Relaxed structures: HfSe2 on MoSTe

In the stack, the two sheets are strained by up to about 3% to share a cell.

The stack (Hf3Mo4S4Se6Te4), relaxed in r2SCAN+rVV10:
21
Lattice="6.6041 0 0 -3.3021 5.7194 0 0 0 24.1583" pbc="T T F"
S -0.001 1.907 6.981
S 3.302 1.907 6.981
S -1.651 4.767 6.981
S 1.651 4.764 6.981
Mo 3.304 0.001 8.464
Mo 6.603 0.001 8.464
Mo 1.65 2.857 8.466
Mo 4.952 2.86 8.465
Te -0.005 1.906 10.381
Te 3.303 1.907 10.384
Te -1.649 4.772 10.373
Te 1.652 4.76 10.378
Se 4.712 0.174 14.069
Se 1.413 2.078 14.066
Se -1.892 3.978 14.073
Hf 0.31 0.171 15.602
Hf 3.612 2.076 15.607
Hf 0.31 3.982 15.603
Se 2.511 0.17 17.132
Se -0.788 2.076 17.134
Se 2.511 3.984 17.133
